Relaxed structures: P21/c HfO2(10-1) on Pnma SrGd2O4(001)

2 cells of HfO2(10-1) on 2 of SrGd2O4(001), with [101] along [010]; the film is strained by +3.0% and −2.8% in the plane and +0.4% along its normal. The learned potential PET-MAD placed the film on the substrate, for up to three pairs of terminations. DFT then relaxed up to 6 Å on each side of the interface, with the rest of the substrate held and the rest of the film rigid, and the same atoms of each slab alone.

The strained slab of P21/c HfO2(10-1) alone (40 Hf and 80 O atoms), relaxed in r2SCAN+rVV10:
120
Lattice="6.9009 0 0 0 10.0542 0 0 0 33.6" pbc="T T F"
O 6.798 1.244 6.92
O 6.798 6.269 6.92
Hf 5.003 0.805 7.785
O 2.963 1.861 7.793
Hf 5.003 5.832 7.785
O 2.963 6.888 7.793
O 3.359 4.484 7.952
O 3.359 9.512 7.953
Hf 1.393 0.598 8.128
Hf 1.394 5.625 8.128
O 6.342 4.56 8.582
O 6.342 9.587 8.583
O 5.152 2.135 9.168
O 5.152 7.162 9.168
Hf 3.174 3.048 9.455
Hf 3.174 8.075 9.455
O 1.08 1.918 9.669
O 1.08 6.946 9.669
O 1.595 4.402 9.952
O 1.595 9.429 9.952
Hf 6.497 3.378 10.175
Hf 6.497 8.405 10.175
O 4.556 4.163 10.595
O 4.556 9.19 10.595
O 3.279 1.639 11.021
O 3.279 6.667 11.021
Hf 1.394 0.876 11.576
Hf 1.394 5.903 11.576
O 6.218 1.903 11.749
O 6.218 6.93 11.749
O 6.734 4.483 11.95
O 6.734 9.511 11.95
Hf 4.643 0.511 12.075
Hf 4.643 5.539 12.075
O 2.717 4.814 12.675
O 2.717 9.841 12.675
O 1.503 2.295 12.997
O 1.503 7.322 12.997
Hf 6.459 3.007 13.561
Hf 6.459 8.034 13.561
O 4.401 1.966 13.72
O 4.401 6.993 13.72
O 4.926 4.425 13.926
O 4.926 9.452 13.926
Hf 2.868 3.386 14.087
Hf 2.868 8.413 14.087
O 0.922 4.095 14.652
O 0.922 9.122 14.652
O 6.608 1.578 14.973
O 6.608 6.605 14.973
Hf 4.665 0.874 15.542
Hf 4.665 5.901 15.542
O 2.612 1.911 15.705
O 2.612 6.939 15.705
O 3.128 4.481 15.906
O 3.128 9.508 15.906
Hf 1.071 0.491 16.067
Hf 1.071 5.518 16.067
O 6.029 4.814 16.638
O 6.029 9.841 16.638
O 4.816 2.295 16.96
O 4.816 7.322 16.96
Hf 2.87 3.007 17.524
Hf 2.87 8.034 17.524
O 0.812 1.966 17.683
O 0.812 6.993 17.683
O 1.337 4.425 17.889
O 1.337 9.452 17.889
Hf 6.181 3.386 18.05
Hf 6.181 8.413 18.05
O 4.234 4.095 18.615
O 4.234 9.122 18.615
O 3.02 1.578 18.936
O 3.02 6.605 18.936
Hf 1.077 0.874 19.505
Hf 1.077 5.901 19.505
O 5.924 1.911 19.668
O 5.924 6.939 19.668
O 6.44 4.481 19.869
O 6.44 9.508 19.869
Hf 4.384 0.491 20.03
Hf 4.384 5.518 20.03
O 2.441 4.814 20.601
O 2.441 9.841 20.601
O 1.227 2.295 20.922
O 1.227 7.322 20.922
Hf 6.205 3.023 21.519
Hf 6.205 8.05 21.519
O 4.115 1.967 21.645
O 4.115 6.994 21.645
O 4.628 4.417 21.844
O 4.628 9.444 21.844
Hf 2.555 3.389 22.022
Hf 2.555 8.416 22.022
O 0.671 4.154 22.575
O 0.671 9.181 22.575
O 6.288 1.649 23.004
O 6.288 6.676 23.004
Hf 4.352 0.865 23.422
Hf 4.352 5.892 23.422
O 2.353 1.889 23.641
O 2.353 6.916 23.641
O 2.869 4.428 23.926
O 2.869 9.455 23.926
Hf 0.778 0.536 24.142
Hf 0.778 5.563 24.142
O 5.704 4.655 24.437
O 5.704 9.682 24.437
O 4.498 2.03 25.03
O 4.498 7.057 25.03
Hf 2.541 3.111 25.47
Hf 2.541 8.138 25.47
O 0.596 1.988 25.645
O 0.596 7.015 25.645
Hf 5.834 3.312 25.807
O 0.998 4.394 25.812
Hf 5.834 8.339 25.807
O 0.998 9.421 25.812
O 4.043 3.746 26.686
O 4.043 8.774 26.686
